Relaxed structures from a DFT study of Ga on Ru's site at the coherent twin boundary on (10-12) in Ru (P63/mmc)

They can include metastable forms and reference structures, such as a clean host or a free molecule. Learned potentials proposed many of the starting structures, and made any amorphous part.

A guest at one site (GaRu263), relaxed in r2SCAN:
264
Lattice="8.1128 -6.3332 0 8.1128 6.3332 0 0 0 34.8499" pbc="T T T"
Ru 2.705 -0.399 0.461
Ru 5.409 -0.398 0.465
Ru 8.114 -0.398 0.466
Ru 10.816 -0.398 0.466
Ru 13.521 -0.398 0.465
Ru 8.112 5.934 0.461
Ru 5.408 -4.146 0.984
Ru 8.114 -4.15 0.981
Ru 10.816 -4.15 0.981
Ru 5.409 2.187 0.984
Ru 8.113 2.184 0.983
Ru 10.817 2.184 0.983
Ru 4.055 -2.139 2.021
Ru 6.763 -2.139 2.021
Ru 9.465 -2.132 2.034
Ru 12.167 -2.139 2.021
Ru 6.763 4.194 2.021
Ru 9.465 4.193 2.02
Ru 1.352 0.461 2.568
Ru 4.054 0.452 2.559
Ru 6.761 0.455 2.563
Ru 9.465 0.456 2.571
Ru 12.169 0.455 2.563
Ru 14.875 0.452 2.559
Ru 5.407 -3.862 3.619
Ru 8.116 -3.859 3.622
Ru 10.814 -3.859 3.622
Ru 5.411 2.471 3.619
Ru 8.111 2.472 3.617
Ru 10.819 2.472 3.617
Ru 2.706 -1.271 4.111
Ru 5.408 -1.269 4.11
Ru 8.111 -1.277 4.121
Ru 10.819 -1.277 4.121
Ru 13.522 -1.269 4.11
Ru 8.112 5.062 4.111
Ru 1.352 0.72 5.191
Ru 4.055 0.723 5.193
Ru 6.765 0.718 5.196
Ru 9.465 0.712 5.212
Ru 12.165 0.718 5.196
Ru 14.875 0.723 5.193
Ru 4.049 -3.041 5.733
Ru 6.765 -3.033 5.717
Ru 9.465 -3.023 5.749
Ru 12.165 -3.033 5.717
Ru 6.768 3.292 5.733
Ru 9.465 3.298 5.724
Ru 2.704 -1.036 6.694
Ru 5.401 -1.047 6.677
Ru 8.116 -1.035 6.704
Ru 10.814 -1.035 6.704
Ru 13.529 -1.047 6.677
Ru 8.113 5.297 6.694
Ru 8.111 -4.658 7.325
Ru 2.706 1.676 7.325
Ru 5.401 1.706 7.334
Ru 8.106 1.698 7.314
Ru 10.824 1.698 7.314
Ru 13.529 1.706 7.334
Ru 9.465 -2.77 8.64
Ru 4.06 -2.747 8.64
Ru 6.779 -2.742 8.64
Ru 12.151 -2.742 8.64
Ru 1.352 -0.163 8.64
Ru 4.084 -0.161 8.64
Ru 6.689 -0.154 8.64
Ru 12.241 -0.154 8.64
Ru 14.846 -0.161 8.64
Ga 9.465 -0.09 8.64
Ru 6.757 3.586 8.64
Ru 9.465 3.591 8.64
Ru 5.401 1.706 9.945
Ru 13.529 1.706 9.945
Ru 8.111 -4.658 9.954
Ru 2.706 1.676 9.954
Ru 8.106 1.698 9.965
Ru 10.824 1.698 9.965
Ru 2.704 -1.036 10.585
Ru 5.401 -1.047 10.602
Ru 8.116 -1.035 10.575
Ru 10.814 -1.035 10.575
Ru 13.529 -1.047 10.602
Ru 8.113 5.297 10.585
Ru 4.049 -3.041 11.546
Ru 9.465 -3.023 11.53
Ru 6.768 3.292 11.546
Ru 6.765 -3.033 11.562
Ru 12.165 -3.033 11.562
Ru 9.465 3.298 11.555
Ru 1.352 0.72 12.088
Ru 4.055 0.723 12.086
Ru 6.765 0.718 12.083
Ru 9.465 0.712 12.067
Ru 12.165 0.718 12.083
Ru 14.875 0.723 12.086
Ru 2.706 -1.271 13.168
Ru 5.408 -1.269 13.169
Ru 8.111 -1.277 13.158
Ru 10.819 -1.277 13.158
Ru 13.522 -1.269 13.169
Ru 8.112 5.062 13.168
Ru 5.407 -3.862 13.661
Ru 8.116 -3.859 13.657
Ru 10.814 -3.859 13.657
Ru 5.411 2.471 13.661
Ru 8.111 2.472 13.662
Ru 10.819 2.472 13.662
Ru 1.352 0.461 14.711
Ru 4.054 0.452 14.72
Ru 6.761 0.455 14.716
Ru 9.465 0.456 14.708
Ru 12.169 0.455 14.716
Ru 14.875 0.452 14.72
Ru 9.465 -2.132 15.245
Ru 4.055 -2.139 15.258
Ru 6.763 -2.139 15.258
Ru 12.167 -2.139 15.258
Ru 6.763 4.194 15.258
Ru 9.465 4.193 15.259
Ru 5.408 -4.146 16.295
Ru 8.114 -4.15 16.298
Ru 10.816 -4.15 16.298
Ru 5.409 2.187 16.295
Ru 8.113 2.184 16.296
Ru 10.817 2.184 16.296
Ru 2.705 -0.399 16.818
Ru 5.409 -0.398 16.814
Ru 8.114 -0.398 16.814
Ru 10.816 -0.398 16.814
Ru 13.521 -0.398 16.814
Ru 8.112 5.934 16.818
Ru 4.057 -2.419 17.883
Ru 6.761 -2.416 17.881
Ru 9.465 -2.418 17.877
Ru 12.169 -2.416 17.881
Ru 6.761 3.915 17.883
Ru 9.465 3.92 17.88
Ru 6.761 -5.001 18.401
Ru 9.465 -5.002 18.401
Ru 4.056 1.332 18.401
Ru 6.761 1.332 18.4
Ru 9.465 1.333 18.402
Ru 12.169 1.332 18.4
Ru 2.704 -0.677 19.441
Ru 5.409 -0.677 19.439
Ru 8.113 -0.677 19.439
Ru 10.817 -0.677 19.439
Ru 13.521 -0.677 19.439
Ru 8.113 5.656 19.441
Ru 5.408 -3.271 19.981
Ru 8.113 -3.27 19.98
Ru 10.817 -3.27 19.98
Ru 5.409 3.063 19.981
Ru 8.113 3.063 19.98
Ru 10.817 3.063 19.98
Ru 1.352 1.044 21.039
Ru 4.057 1.046 21.038
Ru 6.761 1.044 21.038
Ru 9.465 1.045 21.039
Ru 12.169 1.044 21.038
Ru 14.873 1.046 21.038
Ru 4.056 -1.544 21.533
Ru 6.761 -1.544 21.532
Ru 9.465 -1.544 21.531
Ru 12.169 -1.544 21.532
Ru 6.761 4.789 21.533
Ru 9.465 4.789 21.532
Ru 5.409 -3.533 22.612
Ru 8.113 -3.534 22.611
Ru 10.817 -3.534 22.611
Ru 5.408 2.8 22.612
Ru 8.113 2.799 22.612
Ru 10.817 2.799 22.612
Ru 8.113 -6.115 23.144
Ru 2.704 0.218 23.144
Ru 5.408 0.218 23.143
Ru 8.112 0.218 23.144
Ru 10.818 0.218 23.144
Ru 13.521 0.218 23.143
Ru 4.057 -1.78 24.112
Ru 6.761 -1.78 24.113
Ru 9.465 -1.78 24.112
Ru 12.169 -1.78 24.113
Ru 6.76 4.553 24.112
Ru 9.465 4.552 24.113
Ru 6.761 -4.508 24.754
Ru 9.465 -4.509 24.755
Ru 4.056 1.825 24.754
Ru 6.761 1.823 24.755
Ru 9.465 1.826 24.754
Ru 12.169 1.823 24.755
Ru 5.408 -2.656 26.065
Ru 8.114 -2.656 26.065
Ru 10.816 -2.656 26.065
Ru 2.704 -0.066 26.065
Ru 5.408 -0.067 26.065
Ru 8.113 -0.066 26.065
Ru 10.817 -0.066 26.065
Ru 13.522 -0.067 26.065
Ru 5.409 3.677 26.065
Ru 8.112 3.677 26.065
Ru 10.818 3.677 26.065
Ru 8.113 6.267 26.065
Ru 6.761 -4.508 27.375
Ru 9.465 -4.509 27.374
Ru 4.056 1.825 27.375
Ru 6.761 1.823 27.374
Ru 9.465 1.826 27.375
Ru 12.169 1.823 27.374
Ru 4.057 -1.78 28.017
Ru 6.761 -1.78 28.016
Ru 9.465 -1.78 28.018
Ru 12.169 -1.78 28.016
Ru 6.76 4.553 28.017
Ru 9.465 4.552 28.016
Ru 8.113 -6.115 28.985
Ru 2.704 0.218 28.985
Ru 5.408 0.218 28.986
Ru 8.112 0.218 28.986
Ru 10.818 0.218 28.986
Ru 13.521 0.218 28.986
Ru 5.409 -3.533 29.517
Ru 8.113 -3.534 29.518
Ru 10.817 -3.534 29.518
Ru 5.408 2.8 29.517
Ru 8.113 2.799 29.517
Ru 10.817 2.799 29.517
Ru 4.056 -1.544 30.596
Ru 6.761 -1.544 30.597
Ru 9.465 -1.544 30.598
Ru 12.169 -1.544 30.597
Ru 6.761 4.789 30.596
Ru 9.465 4.789 30.597
Ru 1.352 1.044 31.091
Ru 4.057 1.046 31.092
Ru 6.761 1.044 31.091
Ru 9.465 1.045 31.091
Ru 12.169 1.044 31.091
Ru 14.873 1.046 31.092
Ru 5.408 -3.271 32.149
Ru 8.113 -3.27 32.149
Ru 10.817 -3.27 32.149
Ru 5.409 3.063 32.149
Ru 8.113 3.063 32.149
Ru 10.817 3.063 32.149
Ru 2.704 -0.677 32.688
Ru 5.409 -0.677 32.69
Ru 8.113 -0.677 32.69
Ru 10.817 -0.677 32.69
Ru 13.521 -0.677 32.69
Ru 8.113 5.656 32.688
Ru 6.761 -5.001 33.728
Ru 9.465 -5.002 33.728
Ru 4.056 1.332 33.728
Ru 6.761 1.332 33.729
Ru 9.465 1.333 33.728
Ru 12.169 1.332 33.729
Ru 4.057 -2.419 34.246
Ru 6.761 -2.416 34.248
Ru 12.169 -2.416 34.248
Ru 6.761 3.915 34.246
Ru 9.465 3.92 34.25
Ru 9.465 -2.418 34.252

A guest at one site (GaRu263), relaxed in r2SCAN:
264
Lattice="8.1128 -6.3332 0 8.1128 6.3332 0 0 0 34.8499" pbc="T T T"
Ru 2.705 -0.401 0.452
Ru 5.408 -0.396 0.456
Ru 8.111 -0.397 0.457
Ru 10.819 -0.397 0.457
Ru 13.522 -0.396 0.456
Ru 8.112 5.932 0.452
Ru 5.409 -4.145 0.976
Ru 8.112 -4.149 0.969
Ru 10.818 -4.149 0.969
Ru 5.408 2.188 0.976
Ru 8.113 2.184 0.972
Ru 10.817 2.184 0.972
Ru 4.056 -2.139 2.011
Ru 6.759 -2.136 2.01
Ru 9.465 -2.14 2.008
Ru 12.171 -2.136 2.01
Ru 6.761 4.194 2.011
Ru 9.465 4.198 2.017
Ru 1.352 0.456 2.552
Ru 4.058 0.458 2.559
Ru 6.758 0.457 2.556
Ru 9.465 0.457 2.554
Ru 12.171 0.457 2.556
Ru 14.872 0.458 2.559
Ru 5.408 -3.86 3.612
Ru 8.11 -3.863 3.596
Ru 10.82 -3.863 3.596
Ru 5.409 2.473 3.612
Ru 8.113 2.473 3.61
Ru 10.817 2.473 3.61
Ru 2.706 -1.271 4.104
Ru 5.409 -1.271 4.105
Ru 8.111 -1.269 4.095
Ru 10.819 -1.269 4.095
Ru 13.521 -1.271 4.105
Ru 8.111 5.062 4.104
Ru 1.352 0.732 5.183
Ru 4.06 0.724 5.184
Ru 6.766 0.714 5.193
Ru 9.465 0.723 5.183
Ru 12.164 0.714 5.193
Ru 14.87 0.724 5.184
Ru 4.056 -3.036 5.719
Ru 6.766 -3.032 5.714
Ru 9.465 -3.035 5.673
Ru 12.164 -3.032 5.714
Ru 6.761 3.297 5.719
Ru 9.465 3.309 5.721
Ru 2.702 -1.04 6.686
Ru 5.411 -1.042 6.69
Ru 8.102 -1.021 6.671
Ru 10.828 -1.021 6.671
Ru 13.519 -1.042 6.69
Ru 8.115 5.294 6.686
Ru 8.103 -4.691 7.269
Ru 2.714 1.642 7.269
Ru 5.396 1.701 7.331
Ru 8.119 1.698 7.331
Ru 10.811 1.698 7.331
Ru 13.534 1.701 7.331
Ga 9.465 -2.787 8.64
Ru 4.078 -2.75 8.64
Ru 6.781 -2.719 8.64
Ru 12.149 -2.719 8.64
Ru 1.352 -0.157 8.64
Ru 4.058 -0.165 8.64
Ru 9.465 -0.192 8.64
Ru 14.872 -0.165 8.64
Ru 6.759 -0.14 8.64
Ru 12.171 -0.14 8.64
Ru 6.739 3.583 8.64
Ru 9.465 3.595 8.64
Ru 5.396 1.701 9.948
Ru 8.119 1.698 9.948
Ru 10.811 1.698 9.948
Ru 13.534 1.701 9.948
Ru 8.103 -4.691 10.011
Ru 2.714 1.642 10.011
Ru 2.702 -1.04 10.593
Ru 5.411 -1.042 10.59
Ru 8.102 -1.021 10.608
Ru 10.828 -1.021 10.608
Ru 13.519 -1.042 10.59
Ru 8.115 5.294 10.593
Ru 4.056 -3.036 11.56
Ru 6.766 -3.032 11.566
Ru 9.465 -3.035 11.606
Ru 12.164 -3.032 11.566
Ru 6.761 3.297 11.56
Ru 9.465 3.309 11.558
Ru 1.352 0.732 12.097
Ru 4.06 0.724 12.096
Ru 6.766 0.714 12.086
Ru 9.465 0.723 12.096
Ru 12.164 0.714 12.086
Ru 14.87 0.724 12.096
Ru 2.706 -1.271 13.176
Ru 5.409 -1.271 13.174
Ru 8.111 -1.269 13.184
Ru 10.819 -1.269 13.184
Ru 13.521 -1.271 13.174
Ru 8.111 5.062 13.176
Ru 5.408 -3.86 13.667
Ru 8.11 -3.863 13.683
Ru 10.82 -3.863 13.683
Ru 5.409 2.473 13.667
Ru 8.113 2.473 13.669
Ru 10.817 2.473 13.669
Ru 1.352 0.456 14.728
Ru 4.058 0.458 14.72
Ru 6.758 0.457 14.724
Ru 9.465 0.457 14.726
Ru 12.171 0.457 14.724
Ru 14.872 0.458 14.72
Ru 4.056 -2.139 15.268
Ru 6.759 -2.136 15.269
Ru 9.465 -2.14 15.271
Ru 12.171 -2.136 15.269
Ru 6.761 4.194 15.268
Ru 9.465 4.198 15.262
Ru 5.409 -4.145 16.303
Ru 8.112 -4.149 16.31
Ru 10.818 -4.149 16.31
Ru 5.408 2.188 16.303
Ru 8.113 2.184 16.307
Ru 10.817 2.184 16.307
Ru 2.705 -0.401 16.827
Ru 5.408 -0.396 16.823
Ru 8.111 -0.397 16.823
Ru 10.819 -0.397 16.823
Ru 13.522 -0.396 16.823
Ru 8.112 5.932 16.827
Ru 4.057 -2.416 17.888
Ru 6.76 -2.417 17.892
Ru 9.465 -2.416 17.89
Ru 12.169 -2.417 17.892
Ru 6.76 3.917 17.888
Ru 9.465 3.917 17.889
Ru 6.76 -5 18.409
Ru 9.465 -5.003 18.41
Ru 4.057 1.333 18.409
Ru 6.76 1.333 18.408
Ru 9.465 1.336 18.405
Ru 12.17 1.333 18.408
Ru 2.705 -0.677 19.447
Ru 5.408 -0.677 19.447
Ru 8.113 -0.677 19.447
Ru 10.817 -0.677 19.447
Ru 13.522 -0.677 19.447
Ru 8.112 5.656 19.447
Ru 5.409 -3.27 19.987
Ru 8.113 -3.27 19.987
Ru 10.817 -3.27 19.987
Ru 5.408 3.063 19.987
Ru 8.113 3.063 19.986
Ru 10.817 3.063 19.986
Ru 1.352 1.046 21.044
Ru 4.056 1.045 21.044
Ru 6.761 1.046 21.042
Ru 9.465 1.045 21.043
Ru 12.169 1.046 21.042
Ru 14.874 1.045 21.044
Ru 4.057 -1.544 21.537
Ru 6.761 -1.544 21.538
Ru 9.465 -1.543 21.538
Ru 12.169 -1.544 21.538
Ru 6.76 4.79 21.537
Ru 9.465 4.789 21.538
Ru 5.408 -3.534 22.617
Ru 8.113 -3.534 22.616
Ru 10.817 -3.534 22.616
Ru 5.409 2.799 22.617
Ru 8.112 2.799 22.616
Ru 10.818 2.799 22.616
Ru 8.113 -6.115 23.148
Ru 2.704 0.218 23.148
Ru 5.409 0.218 23.148
Ru 8.113 0.218 23.148
Ru 10.817 0.218 23.148
Ru 13.521 0.218 23.148
Ru 4.056 -1.779 24.115
Ru 6.761 -1.778 24.115
Ru 9.465 -1.779 24.116
Ru 12.169 -1.778 24.115
Ru 6.761 4.554 24.115
Ru 9.465 4.554 24.115
Ru 6.761 -4.509 24.756
Ru 9.465 -4.508 24.755
Ru 4.056 1.824 24.756
Ru 6.761 1.825 24.755
Ru 9.465 1.824 24.756
Ru 12.169 1.825 24.755
Ru 5.409 -2.657 26.065
Ru 8.112 -2.657 26.065
Ru 10.818 -2.657 26.065
Ru 2.704 -0.068 26.065
Ru 5.409 -0.067 26.065
Ru 8.113 -0.068 26.065
Ru 10.817 -0.068 26.065
Ru 13.521 -0.067 26.065
Ru 5.408 3.677 26.065
Ru 8.113 3.677 26.065
Ru 10.817 3.677 26.065
Ru 8.113 6.265 26.065
Ru 6.761 -4.509 27.373
Ru 9.465 -4.508 27.374
Ru 4.056 1.824 27.373
Ru 6.761 1.825 27.374
Ru 9.465 1.824 27.373
Ru 12.169 1.825 27.374
Ru 4.056 -1.779 28.014
Ru 6.761 -1.778 28.014
Ru 9.465 -1.779 28.013
Ru 12.169 -1.778 28.014
Ru 6.761 4.554 28.014
Ru 9.465 4.554 28.014
Ru 8.113 -6.115 28.981
Ru 2.704 0.218 28.981
Ru 5.409 0.218 28.981
Ru 8.113 0.218 28.982
Ru 10.817 0.218 28.982
Ru 13.521 0.218 28.981
Ru 5.408 -3.534 29.513
Ru 8.113 -3.534 29.513
Ru 10.817 -3.534 29.513
Ru 5.409 2.799 29.513
Ru 8.112 2.799 29.513
Ru 10.818 2.799 29.513
Ru 4.057 -1.544 30.592
Ru 6.761 -1.544 30.591
Ru 9.465 -1.543 30.591
Ru 12.169 -1.544 30.591
Ru 6.76 4.79 30.592
Ru 9.465 4.789 30.592
Ru 1.352 1.046 31.085
Ru 4.056 1.045 31.085
Ru 6.761 1.046 31.087
Ru 9.465 1.045 31.086
Ru 12.169 1.046 31.087
Ru 14.874 1.045 31.085
Ru 5.409 -3.27 32.142
Ru 8.113 -3.27 32.142
Ru 10.817 -3.27 32.142
Ru 5.408 3.063 32.142
Ru 8.113 3.063 32.143
Ru 10.817 3.063 32.143
Ru 2.705 -0.677 32.682
Ru 5.408 -0.677 32.682
Ru 8.113 -0.677 32.682
Ru 10.817 -0.677 32.682
Ru 13.522 -0.677 32.682
Ru 8.112 5.656 32.682
Ru 6.76 -5 33.72
Ru 9.465 -5.003 33.719
Ru 4.057 1.333 33.72
Ru 6.76 1.333 33.721
Ru 9.465 1.336 33.724
Ru 12.17 1.333 33.721
Ru 4.057 -2.416 34.241
Ru 6.76 -2.417 34.237
Ru 9.465 -2.416 34.239
Ru 12.169 -2.417 34.237
Ru 6.76 3.917 34.241
Ru 9.465 3.917 34.24

A guest at one site (GaRu263), relaxed in r2SCAN:
264
Lattice="8.1128 -6.3332 0 8.1128 6.3332 0 0 0 34.8499" pbc="T T T"
Ru 2.705 -0.411 0.459
Ru 5.408 -0.409 0.462
Ru 8.113 -0.409 0.46
Ru 10.818 -0.409 0.462
Ru 13.52 -0.411 0.459
Ru 8.113 5.928 0.465
Ru 5.409 -4.158 0.977
Ru 8.113 -4.159 0.978
Ru 10.816 -4.158 0.977
Ru 5.41 2.173 0.977
Ru 8.113 2.178 0.984
Ru 10.816 2.173 0.977
Ru 4.06 -2.151 2.014
Ru 6.762 -2.152 2.019
Ru 9.464 -2.152 2.019
Ru 12.165 -2.151 2.014
Ru 6.761 4.183 2.015
Ru 9.465 4.183 2.015
Ru 1.352 0.443 2.557
Ru 4.059 0.445 2.56
Ru 6.758 0.441 2.556
Ru 9.468 0.441 2.556
Ru 12.166 0.445 2.56
Ru 14.874 0.443 2.557
Ru 5.407 -3.877 3.61
Ru 8.113 -3.872 3.611
Ru 10.819 -3.877 3.61
Ru 5.41 2.464 3.618
Ru 8.113 2.456 3.614
Ru 10.816 2.464 3.618
Ru 2.707 -1.285 4.103
Ru 5.415 -1.293 4.126
Ru 8.113 -1.282 4.116
Ru 10.81 -1.293 4.126
Ru 13.519 -1.285 4.103
Ru 8.113 5.044 4.117
Ru 1.348 0.678 5.181
Ru 4.058 0.707 5.187
Ru 6.761 0.706 5.195
Ru 9.465 0.706 5.195
Ru 12.167 0.707 5.187
Ru 14.877 0.678 5.181
Ru 4.058 -3.04 5.714
Ru 6.757 -3.033 5.701
Ru 9.469 -3.033 5.701
Ru 12.168 -3.04 5.714
Ru 6.76 3.283 5.709
Ru 9.466 3.283 5.709
Ru 8.113 -1.052 6.693
Ru 2.707 -1.044 6.679
Ru 5.415 -1.049 6.706
Ru 10.81 -1.049 6.706
Ru 13.519 -1.044 6.679
Ru 8.113 5.258 6.681
Ga 8.113 -4.571 7.325
Ru 2.742 1.704 7.335
Ru 5.386 1.699 7.335
Ru 8.113 1.709 7.344
Ru 10.839 1.699 7.335
Ru 13.484 1.704 7.335
Ru 4.049 -2.749 8.642
Ru 12.177 -2.749 8.642
Ru 4.043 -0.161 8.636
Ru 12.182 -0.161 8.636
Ru 1.363 -0.13 8.617
Ru 6.775 -0.129 8.638
Ru 9.451 -0.129 8.638
Ru 14.863 -0.13 8.617
Ru 6.744 -2.683 8.722
Ru 9.482 -2.683 8.722
Ru 6.761 3.591 8.65
Ru 9.465 3.591 8.65
Ru 8.113 -4.681 10.002
Ru 2.703 1.703 9.954
Ru 5.407 1.693 9.958
Ru 8.113 1.709 9.955
Ru 10.819 1.693 9.958
Ru 13.522 1.703 9.954
Ru 2.694 -1.021 10.584
Ru 5.417 -1.026 10.583
Ru 8.113 -1.03 10.587
Ru 10.808 -1.026 10.583
Ru 13.532 -1.021 10.584
Ru 8.113 5.328 10.567
Ru 4.055 -3.018 11.559
Ru 6.76 -3.02 11.559
Ru 9.465 -3.02 11.559
Ru 12.171 -3.018 11.559
Ru 6.762 3.317 11.553
Ru 9.464 3.317 11.553
Ru 1.355 0.726 12.103
Ru 4.053 0.734 12.087
Ru 6.758 0.735 12.097
Ru 9.467 0.735 12.097
Ru 12.173 0.734 12.087
Ru 14.871 0.726 12.103
Ru 2.705 -1.257 13.162
Ru 5.407 -1.259 13.163
Ru 8.113 -1.26 13.166
Ru 10.819 -1.259 13.163
Ru 13.521 -1.257 13.162
Ru 8.113 5.067 13.166
Ru 8.113 -3.851 13.667
Ru 5.408 -3.848 13.666
Ru 10.818 -3.848 13.666
Ru 5.41 2.481 13.662
Ru 8.113 2.488 13.657
Ru 10.815 2.481 13.662
Ru 1.353 0.463 14.724
Ru 4.057 0.462 14.721
Ru 6.761 0.463 14.722
Ru 9.465 0.463 14.722
Ru 12.169 0.462 14.721
Ru 14.873 0.463 14.724
Ru 4.056 -2.129 15.26
Ru 6.76 -2.131 15.261
Ru 9.466 -2.131 15.261
Ru 12.169 -2.129 15.26
Ru 6.762 4.202 15.262
Ru 9.464 4.202 15.262
Ru 5.409 -4.139 16.3
Ru 8.113 -4.139 16.299
Ru 10.817 -4.139 16.3
Ru 5.408 2.196 16.296
Ru 8.113 2.191 16.302
Ru 10.817 2.196 16.296
Ru 2.704 -0.39 16.817
Ru 5.408 -0.39 16.818
Ru 8.113 -0.387 16.816
Ru 10.817 -0.39 16.818
Ru 13.521 -0.39 16.817
Ru 8.113 5.941 16.819
Ru 4.056 -2.411 17.885
Ru 6.761 -2.411 17.884
Ru 9.465 -2.411 17.884
Ru 12.17 -2.411 17.885
Ru 6.76 3.922 17.884
Ru 9.465 3.922 17.884
Ru 6.761 -4.995 18.404
Ru 9.465 -4.995 18.404
Ru 4.057 1.338 18.404
Ru 6.76 1.336 18.404
Ru 9.465 1.336 18.404
Ru 12.169 1.338 18.404
Ru 2.704 -0.672 19.442
Ru 5.409 -0.671 19.44
Ru 8.113 -0.671 19.443
Ru 10.817 -0.671 19.44
Ru 13.521 -0.672 19.442
Ru 8.113 5.662 19.441
Ru 5.409 -3.265 19.982
Ru 8.113 -3.264 19.981
Ru 10.817 -3.265 19.982
Ru 5.408 3.069 19.981
Ru 8.113 3.068 19.982
Ru 10.817 3.069 19.981
Ru 1.352 1.049 21.039
Ru 4.056 1.049 21.04
Ru 6.761 1.049 21.039
Ru 9.465 1.049 21.039
Ru 12.169 1.049 21.04
Ru 14.874 1.049 21.039
Ru 4.057 -1.54 21.534
Ru 6.76 -1.541 21.534
Ru 9.465 -1.541 21.534
Ru 12.169 -1.54 21.534
Ru 6.761 4.792 21.534
Ru 9.465 4.792 21.534
Ru 5.408 -3.53 22.612
Ru 8.113 -3.531 22.613
Ru 10.817 -3.53 22.612
Ru 5.408 2.802 22.613
Ru 8.113 2.802 22.612
Ru 10.817 2.802 22.613
Ru 8.113 -6.112 23.142
Ru 2.704 0.22 23.144
Ru 5.409 0.221 23.142
Ru 8.113 0.22 23.144
Ru 10.817 0.221 23.142
Ru 13.522 0.22 23.144
Ru 4.056 -1.778 24.113
Ru 6.76 -1.778 24.113
Ru 9.465 -1.778 24.113
Ru 12.169 -1.778 24.113
Ru 6.761 4.556 24.114
Ru 9.465 4.556 24.114
Ru 6.761 -4.51 24.755
Ru 9.465 -4.51 24.755
Ru 4.056 1.824 24.755
Ru 6.761 1.824 24.755
Ru 9.465 1.824 24.755
Ru 12.169 1.824 24.755
Ru 5.409 -2.658 26.063
Ru 8.113 -2.657 26.063
Ru 10.817 -2.658 26.063
Ru 2.704 -0.069 26.062
Ru 5.409 -0.068 26.066
Ru 8.113 -0.068 26.063
Ru 10.817 -0.068 26.066
Ru 13.521 -0.069 26.062
Ru 5.409 3.675 26.063
Ru 8.113 3.675 26.063
Ru 10.817 3.675 26.063
Ru 8.113 6.264 26.067
Ru 6.76 -4.51 27.374
Ru 9.465 -4.51 27.374
Ru 4.056 1.822 27.374
Ru 6.761 1.822 27.374
Ru 9.465 1.822 27.374
Ru 12.17 1.822 27.374
Ru 4.056 -1.785 28.015
Ru 6.761 -1.786 28.015
Ru 9.465 -1.786 28.015
Ru 12.169 -1.785 28.015
Ru 6.761 4.549 28.015
Ru 9.465 4.549 28.015
Ru 8.113 -6.121 28.983
Ru 2.704 0.213 28.984
Ru 5.409 0.212 28.981
Ru 8.113 0.213 28.984
Ru 10.817 0.212 28.981
Ru 13.521 0.213 28.984
Ru 5.409 -3.541 29.515
Ru 8.113 -3.54 29.514
Ru 10.817 -3.541 29.515
Ru 5.408 2.794 29.515
Ru 8.113 2.792 29.514
Ru 10.817 2.794 29.515
Ru 4.057 -1.551 30.594
Ru 6.761 -1.551 30.594
Ru 9.465 -1.551 30.594
Ru 12.169 -1.551 30.594
Ru 6.761 4.782 30.594
Ru 9.465 4.782 30.594
Ru 1.353 1.037 31.089
Ru 4.056 1.038 31.088
Ru 6.761 1.037 31.088
Ru 9.465 1.037 31.088
Ru 12.169 1.038 31.088
Ru 14.873 1.037 31.089
Ru 5.408 -3.277 32.147
Ru 8.113 -3.277 32.145
Ru 10.817 -3.277 32.147
Ru 5.408 3.055 32.145
Ru 8.113 3.055 32.147
Ru 10.817 3.055 32.145
Ru 2.703 -0.685 32.686
Ru 5.409 -0.686 32.687
Ru 8.113 -0.681 32.688
Ru 10.816 -0.686 32.687
Ru 13.522 -0.685 32.686
Ru 8.113 5.648 32.687
Ru 6.761 -5.011 33.723
Ru 9.465 -5.011 33.723
Ru 4.057 1.322 33.724
Ru 6.761 1.321 33.722
Ru 9.464 1.321 33.722
Ru 12.169 1.322 33.724
Ru 4.057 -2.428 34.242
Ru 6.76 -2.428 34.245
Ru 9.466 -2.428 34.245
Ru 12.169 -2.428 34.242
Ru 6.761 3.904 34.242
Ru 9.465 3.904 34.242
